Relaxed structures from a DFT study of the 180° domain wall on (21-30) in wurtzite Al0.954B0.046N

They can include metastable forms and reference structures, such as a clean host or a free molecule. Learned potentials proposed many of the starting structures, and made any amorphous part.

The alloy with the wall at one place (Al103B5N108), relaxed in r2SCAN+rVV10:
216
Lattice="9.8735 0 0 0 8.1486 0 0.0254 2.9133 27.2732" pbc="T T T"
Al 4.516 0.247 0.389
N 7.555 0.235 0.423
N 2.6 0.265 0.369
Al 9.461 0.3 0.364
N 0.103 2.102 0.558
Al 1.999 1.995 0.676
N 5.071 1.966 0.72
Al 6.982 1.96 0.733
N 2.581 5.493 1.389
Al 4.496 5.477 1.388
N 7.608 5.465 1.357
Al 9.522 5.453 1.358
N 0.155 7.242 1.687
Al 2.039 7.24 1.703
N 5.109 7.203 1.695
Al 6.987 7.175 1.733
Al 9.446 2.599 2.315
N 2.611 2.58 2.355
Al 4.5 2.573 2.374
N 7.565 2.575 2.405
N 0.159 4.323 2.737
Al 2.044 4.325 2.731
N 5.108 4.316 2.705
Al 6.99 4.356 2.721
N 2.682 7.806 3.384
Al 4.581 7.797 3.397
Al 9.409 7.78 3.393
N 7.496 7.678 3.526
N 0.149 1.395 3.662
Al 2.05 1.396 3.708
N 5.099 1.414 3.726
Al 6.982 1.372 3.745
N 2.687 4.915 4.399
Al 4.585 4.921 4.403
Al 9.413 4.949 4.397
N 7.499 5.102 4.423
N 0.207 6.654 4.709
Al 2.073 6.653 4.723
N 5.308 6.651 4.729
B 6.954 6.652 4.719
N 2.622 1.993 5.4
Al 4.514 1.999 5.408
N 7.578 2.034 5.385
Al 9.464 2.001 5.366
N 0.16 3.755 5.713
Al 2.059 3.751 5.734
Al 6.987 3.793 5.73
N 5.107 3.741 5.758
N 7.506 7.174 6.206
N 2.686 7.229 6.395
Al 4.584 7.227 6.394
Al 9.423 7.221 6.35
N 0.16 0.817 6.718
Al 6.991 0.815 6.691
Al 2.06 0.818 6.757
N 5.108 0.839 6.757
N 2.635 4.313 7.431
Al 4.524 4.317 7.449
N 7.579 4.314 7.422
Al 9.464 4.317 7.412
N 0.162 6.08 7.719
Al 2.063 6.073 7.742
Al 6.992 6.067 7.692
N 5.114 6.07 7.763
N 7.576 1.377 8.398
Al 9.466 1.397 8.414
N 2.636 1.397 8.469
Al 4.527 1.407 8.453
N 0.17 3.149 8.76
Al 6.997 3.138 8.762
Al 2.058 3.157 8.791
N 5.108 3.152 8.812
N 2.65 6.638 9.429
N 7.574 6.647 9.394
Al 9.463 6.644 9.414
Al 4.537 6.654 9.449
N 0.179 8.385 9.765
Al 2.06 8.364 9.829
N 5.105 8.417 9.827
Al 7.004 8.392 9.784
N 2.648 3.737 10.487
Al 4.534 3.731 10.518
N 7.57 3.71 10.459
Al 9.473 3.719 10.455
N 0.177 5.477 10.755
Al 2.058 5.517 10.799
N 5.117 5.486 10.794
Al 7.011 5.482 10.766
Al 4.496 8.951 11.536
N 7.622 8.964 11.471
Al 9.535 8.96 11.468
N 2.587 8.837 11.607
Al 2.116 2.532 11.832
N 0.228 2.564 11.793
Al 6.968 2.553 11.821
N 5.043 2.598 11.973
Al 4.496 6.05 12.47
N 7.636 6.059 12.456
Al 9.541 6.063 12.461
N 2.6 6.261 12.483
N 0.388 7.79 12.787
B 2.038 7.808 12.792
N 5.17 7.756 12.803
Al 7.027 7.79 12.813
N 2.866 3.185 13.449
N 7.626 3.149 13.459
B 4.492 3.16 13.454
Al 9.486 3.151 13.46
N 5.023 4.698 13.716
N 0.243 4.86 13.747
Al 2.159 4.919 13.748
Al 6.976 4.85 13.729
N 2.585 8.335 14.243
Al 9.554 8.403 14.432
Al 4.508 8.456 14.369
N 7.611 8.418 14.469
N 5.023 2.117 14.624
N 0.24 1.982 14.748
Al 2.149 1.97 14.708
Al 6.978 1.993 14.743
Al 0.303 5.466 15.508
N 2.207 5.475 15.521
Al 5.147 5.473 15.476
N 7.057 5.478 15.482
Al 2.708 7.216 15.796
N 9.59 7.177 15.844
N 4.634 7.253 15.811
Al 7.69 7.168 15.884
Al 0.3 2.568 16.515
N 2.221 2.559 16.501
Al 5.148 2.601 16.479
N 7.064 2.567 16.529
Al 2.756 4.311 16.846
Al 7.667 4.335 16.827
N 9.55 4.297 16.818
N 4.632 4.34 16.858
Al 0.221 7.791 17.52
N 2.114 7.804 17.482
Al 5.256 7.779 17.505
N 7.168 7.68 17.649
Al 2.754 9.531 17.83
N 4.642 9.531 17.808
Al 7.678 9.522 17.845
N 9.559 9.554 17.833
Al 0.208 4.915 18.516
N 2.107 4.909 18.508
Al 5.262 4.95 18.518
N 7.176 5.096 18.539
Al 2.727 6.644 18.826
B 7.722 6.642 18.847
N 4.594 6.652 18.831
N 9.366 6.644 18.858
Al 0.281 10.14 19.519
N 2.173 10.136 19.509
Al 5.217 10.145 19.496
N 7.101 10.176 19.501
Al 2.742 3.745 19.84
N 4.643 3.75 19.831
Al 7.688 3.787 19.847
N 9.569 3.736 19.871
N 7.175 7.162 20.335
Al 0.217 7.217 20.531
N 2.118 7.22 20.501
Al 5.258 7.214 20.474
N 4.649 8.959 20.843
Al 7.688 8.957 20.805
Al 2.746 8.959 20.851
N 9.568 8.983 20.868
N 2.176 4.313 21.535
Al 5.217 4.312 21.531
N 7.1 4.305 21.54
Al 0.288 4.313 21.557
Al 7.69 6.052 21.829
Al 2.748 6.07 21.852
N 4.651 6.075 21.851
N 9.57 6.053 21.916
N 2.173 9.548 22.54
Al 5.222 9.541 22.537
N 7.111 9.521 22.519
Al 0.28 9.557 22.561
Al 2.755 3.148 22.882
N 4.645 3.147 22.884
Al 7.69 3.138 22.883
N 9.577 3.169 22.926
N 2.17 6.641 23.54
N 7.122 6.611 23.544
Al 0.288 6.633 23.614
Al 5.223 6.626 23.555
Al 2.761 8.382 23.885
N 4.649 8.379 23.893
Al 7.69 8.368 23.883
N 9.571 8.38 23.897
Al 0.286 3.736 24.64
N 2.162 3.726 24.567
Al 5.227 3.727 24.578
N 7.121 3.725 24.582
Al 2.712 5.478 24.902
N 4.599 5.466 24.908
Al 7.74 5.47 24.948
N 9.649 5.526 25.109
Al 0.289 8.909 25.592
Al 5.225 8.948 25.596
N 7.113 8.929 25.592
N 2.158 8.971 25.564
Al 2.74 10.701 25.881
N 4.657 10.693 25.897
Al 7.667 10.677 25.914
N 9.579 10.655 25.917
N 1.994 6.104 26.518
B 0.358 6.088 26.559
Al 5.201 6.076 26.562
N 7.075 6.052 26.565
N 9.671 7.583 26.874
Al 7.738 7.718 26.886
Al 2.675 7.787 26.895
N 4.586 7.776 26.897
